Relaxed surfaces of LiFeAlH6 (P31c)

Miller indices refer to the conventional cell with roughly a = 4.2 Å, c = 8.8 Å. A slab's termination, or an adsorbate's site, needn't be the most stable one. Unless it was free, the lattice is the bulk crystal's, which may come from another functional.

A (0001) slab (4 Al, 4 Fe, 24 H and 4 Li atoms), relaxed in r2SCAN with the first 18 atoms held:
36
Lattice="4.2368 0 0 -2.1184 3.6691 0 0 0 30.3719" pbc="T T F"
H -0.703 1.419 11.533
H 1.241 2.351 11.533
H -0.538 3.569 11.533
Al 0 0 12.412
Fe 0 2.446 12.494
H 0.499 1.347 13.499
H -1.201 2.564 13.499
H 0.702 3.427 13.499
Li 2.118 1.223 14.376
H 1.58 0.101 15.996
H 3.36 1.318 15.996
H 1.415 2.25 15.996
Al 0 0 16.875
Fe 2.118 1.223 16.956
H 2.821 0.242 17.962
H 0.917 1.105 17.962
H 2.617 2.322 17.962
Li 0 2.446 18.839
H 1.562 0.174 7.082
H 3.305 1.265 7.082
H 1.489 2.23 7.082
Al 0 0 7.919
Fe 2.118 1.223 8.108
H 2.878 0.282 9.106
H 0.923 1.036 9.106
H 2.554 2.352 9.106
Li 0 2.446 9.846
H -0.748 1.454 20.517
H 1.233 2.295 20.517
H -0.485 3.589 20.517
Al 0 0 21.297
Fe 0 2.446 21.488
Li 2.118 1.223 22.43
H 0.327 1.315 22.529
H -1.143 2.729 22.529
H 0.816 3.295 22.529

A (10-10) slab (6 Al, 6 Fe, 36 H and 6 Li atoms), relaxed in r2SCAN:
54
Lattice="4.2368 0 0 0 8.9256 0 0 0 25.1474" pbc="T T F"
H 2.891 7.441 6.826
H 1.369 5.979 6.924
Al 4.233 6.722 7.744
H 1.168 8.066 7.885
Fe 2.111 6.815 8.059
H 3.007 5.541 8.179
Li 2.249 3.332 8.314
H 0.415 3.557 8.482
H 3.492 1.909 8.74
H 2.904 7.763 8.98
H 1.285 6.043 9.113
H 1.222 1.773 9.586
Li 4.057 0.401 9.705
Fe 0.019 2.778 9.783
H 3.129 3.857 9.891
H 0.87 3.867 10.541
Al 2.113 6.956 10.563
H 0.722 8.053 10.631
H 3.686 6.1 10.676
Al 2.149 2.696 10.942
H 3.758 1.86 10.968
H 3.026 8.192 11.531
Fe 4.218 7.159 11.7
H 1.197 6.177 11.887
Li 0.013 4.505 12.003
H 1.389 1.827 12.366
H 2.599 3.747 12.389
H 3.507 6.29 12.782
H 0.481 8.209 12.759
Li 2.131 0.042 13.144
H 3.316 1.715 13.26
Fe 2.099 2.696 13.447
H 0.907 3.729 13.616
H 1.64 6.323 14.18
Al 0.031 7.159 14.205
H 1.567 1.638 14.472
H 2.84 3.59 14.516
Al 4.231 2.493 14.584
H 2.989 8.33 14.606
H 1.011 8.32 15.257
Li 1.939 4.864 15.443
Fe 2.137 7.241 15.365
H 3.34 6.235 15.561
H 3.404 1.58 16.035
H 0.786 3.3 16.167
H 1.374 6.371 16.407
H 2.534 8.02 16.665
Li 0.131 7.795 16.834
H 0.888 1.078 16.969
Fe 4.229 2.352 17.089
H 3.286 3.603 17.263
Al 2.114 2.259 17.403
H 3.488 1.516 18.223
H 0.773 2.978 18.321

A (10-11) slab (8 Al, 8 Fe, 48 H and 8 Li atoms), relaxed in r2SCAN with the first 39 atoms held:
72
Lattice="4.2368 0 0 2.1184 9.6503 0 0 0 29.842" pbc="T T F"
Fe 2.118 0.083 11.302
H 4.939 5.979 11.342
H 1.241 3.751 11.59
H 0.917 0.969 11.793
Fe 4.237 4.676 11.867
H 3.699 8.418 11.974
H 3.036 5.651 12.141
Al 2.118 9.194 12.402
H 3.534 3.397 12.452
H 2.821 0.64 12.591
H 4.735 5.188 13.266
H 5.652 7.841 13.38
Li 2.118 5.952 13.714
H 1.58 2.819 13.857
H 0.499 0.036 14.061
Al 4.237 3.671 14.099
H 3.36 7.486 14.242
Li 2.118 0.895 14.28
H 2.821 4.584 14.735
Fe 2.118 8.339 14.695
H 3.36 2.356 14.983
H 5.154 9.224 15.186
Fe 2.118 3.281 15.261
H 1.58 7.023 15.368
H 5.154 4.256 15.534
H 1.415 2.002 15.846
Al 4.237 7.799 15.795
H 2.821 8.896 15.985
H 2.617 3.793 16.659
H 3.534 6.446 16.773
Li 4.237 4.557 17.108
H 3.699 1.424 17.251
Al 2.118 2.276 17.492
H 4.735 8.291 17.455
H 5.478 6.091 17.635
Li 2.118 9.15 17.673
H 0.702 3.189 18.129
Fe 4.237 6.944 18.089
H 1.241 0.961 18.377
H 1.323 5.299 6.982
H 2.836 6.713 7.415
H 2.931 4.441 8.021
Al 4.169 5.689 7.979
Fe 2.047 5.696 8.347
H 5.328 6.93 8.583
H 1.21 4.627 9.075
H 2.828 6.261 9.557
H 3.558 9.336 9.947
Li 4.327 1.074 10.151
Li 4.249 7.532 10.352
H 2.539 1.372 10.519
H 3.691 4.095 10.52
Al 2.128 4.936 10.756
H 5.487 8.935 10.761
H 3.704 5.591 18.631
Fe 4.243 1.914 18.699
H 3.05 7.814 18.686
H 3.022 2.806 19
H 3.58 0.629 19.248
Al 2.095 6.366 19.157
H 4.905 7.409 19.451
H 1.728 4.486 19.624
Li 2.241 1.546 20.18
H 0.454 2.014 20.209
Al 4.298 3.795 20.305
H 3.481 5.475 20.669
Fe 2.202 4.761 21.085
H 1.586 6.187 21.106
H 2.866 3.336 21.336
H 1.023 4.042 21.835
Li 4.388 5.607 22.313
H 2.593 5.101 22.567

A (2-1-16) slab (18 Al, 18 Fe, 108 H and 18 Li atoms), relaxed in r2SCAN with the first 62 atoms held:
162
Lattice="7.3383 0 0 0 15.5312 0 0 0 26.296" pbc="T T F"
H 2.564 2.155 10.828
H 1.105 9.92 10.828
Li 1.223 3.41 11.019
Li 2.446 11.175 11.019
H 1.347 0.764 11.804
H 4.987 5.058 11.84
Al 0 6.579 11.846
H 2.322 8.529 11.804
H 6.02 12.824 11.84
Al 3.669 14.345 11.846
H 3.427 0.597 11.922
H 2.25 4.916 11.94
Fe 4.892 6.626 11.913
H 0.242 8.363 11.922
H 1.419 12.681 11.94
Fe 6.115 14.392 11.913
H 6.233 0.421 12.045
H 0.101 4.781 12.034
H 4.775 8.186 12.045
H 3.569 12.546 12.034
Li 4.892 1.676 12.236
Li 6.115 9.442 12.236
H 5.991 6.796 13.022
H 5.016 14.561 13.022
H 1.318 3.324 13.057
Al 3.669 4.846 13.064
Fe 1.223 4.892 13.13
H 3.911 6.629 13.139
H 2.351 11.09 13.057
Al 0 12.611 13.064
Fe 2.446 12.658 13.13
H 7.096 14.395 13.139
H 5.919 3.182 13.157
H 5.088 10.947 13.157
H 3.77 3.047 13.252
H 1.105 6.453 13.263
H 7.238 10.813 13.252
H 2.564 14.218 13.263
Li 2.446 7.708 13.453
Li 1.223 15.473 13.453
H 2.322 5.062 14.239
H 1.347 12.828 14.239
H 4.987 1.591 14.274
Al 0 3.112 14.281
Fe 4.892 3.159 14.347
H 6.02 9.356 14.274
Al 3.669 10.878 14.281
Fe 6.115 10.924 14.347
H 2.25 1.448 14.374
H 0.242 4.895 14.356
H 1.419 9.214 14.374
H 3.427 12.661 14.356
H 0.101 1.313 14.469
H 4.775 4.719 14.48
H 3.569 9.079 14.469
H 6.233 12.485 14.48
Li 6.115 5.974 14.671
Li 4.892 13.74 14.671
Al 3.669 1.378 15.498
H 5.991 3.328 15.457
Al 0 9.144 15.498
H 5.016 11.094 15.457
H 1.375 4.395 7.283
H 2.294 12.16 7.283
H 3.539 3.903 7.636
H 0.13 11.668 7.636
H 6.941 1.855 8.048
H 4.067 9.621 8.048
H 4.953 1.928 8.228
H 6.054 9.693 8.228
H 2.091 2.636 8.342
H 1.579 10.402 8.342
Al 0.362 3.399 8.423
H 2.973 5.593 8.423
Al 3.307 11.164 8.423
H 0.696 13.359 8.423
Fe 2.382 4.148 8.577
Fe 1.287 11.913 8.577
H 6.015 3.793 8.908
Li 1.529 6.574 8.88
H 4.993 11.559 8.908
Li 2.14 14.34 8.88
Fe 6.048 2.211 9.303
Fe 4.959 9.977 9.303
H 5.998 0.666 9.403
Al 3.631 2.32 9.363
H 5.009 8.431 9.403
Al 0.038 10.085 9.363
H 1.415 0.593 9.495
H 1.182 4.664 9.507
H 2.254 8.358 9.495
H 2.487 12.429 9.507
H 3.509 0.46 9.584
Li 4.541 5.181 9.571
H 0.16 8.226 9.584
Li 6.466 12.947 9.571
H 3.172 4.028 9.903
H 0.497 11.794 9.903
H 7.161 2.417 10.379
H 3.847 10.183 10.379
H 5.055 2.521 10.487
H 5.953 10.286 10.487
Al 7.315 0.536 10.594
Al 3.693 8.301 10.594
Fe 2.428 0.595 10.702
H 5.917 6.589 10.712
H 1.382 6.803 10.728
Fe 1.241 8.361 10.702
H 5.091 14.354 10.712
H 2.288 14.568 10.728
H 3.75 6.513 10.851
H 7.258 14.278 10.851
H 2.375 7.609 15.498
H 1.294 15.375 15.498
Fe 1.229 1.396 15.591
H 3.927 3.15 15.573
Fe 2.44 9.162 15.591
H 7.081 10.916 15.573
H 1.032 2.952 15.738
H 5.057 7.443 15.668
H 2.637 10.718 15.738
H 5.95 15.209 15.668
H 7.23 7.303 15.782
H 3.777 15.068 15.782
Li 2.458 4.115 15.936
Li 1.211 11.881 15.936
Li 6.209 1.938 16.436
Li 4.798 9.704 16.436
H 1.629 5.715 16.493
H 2.04 13.48 16.493
H 2.349 1.653 16.652
H 1.32 9.419 16.652
Al 3.641 7.228 16.842
Fe 6.096 7.514 16.844
Al 0.029 14.993 16.842
Fe 4.912 15.279 16.844
H 0.403 1.296 16.929
H 3.266 9.061 16.929
H 4.72 1.279 16.981
H 5.959 5.918 17.023
H 6.288 9.045 16.981
H 5.049 13.684 17.023
H 3.679 5.416 17.059
H 7.329 13.182 17.059
Al 0.303 6.08 17.572
Al 3.366 13.846 17.572
H 2.41 4.097 17.863
Fe 2.376 5.62 17.882
H 5.022 7.698 17.943
H 1.259 11.862 17.863
Fe 1.293 13.386 17.882
H 5.986 15.463 17.943
Li 2.166 0.653 18.142
H 6.987 7.653 18.13
Li 1.503 8.419 18.142
H 4.02 15.418 18.13
H 2.766 7.03 18.474
H 0.903 14.796 18.474
H 1.206 5.469 18.977
H 2.463 13.235 18.977
H 3.213 5.245 19.075
H 0.456 13.011 19.075
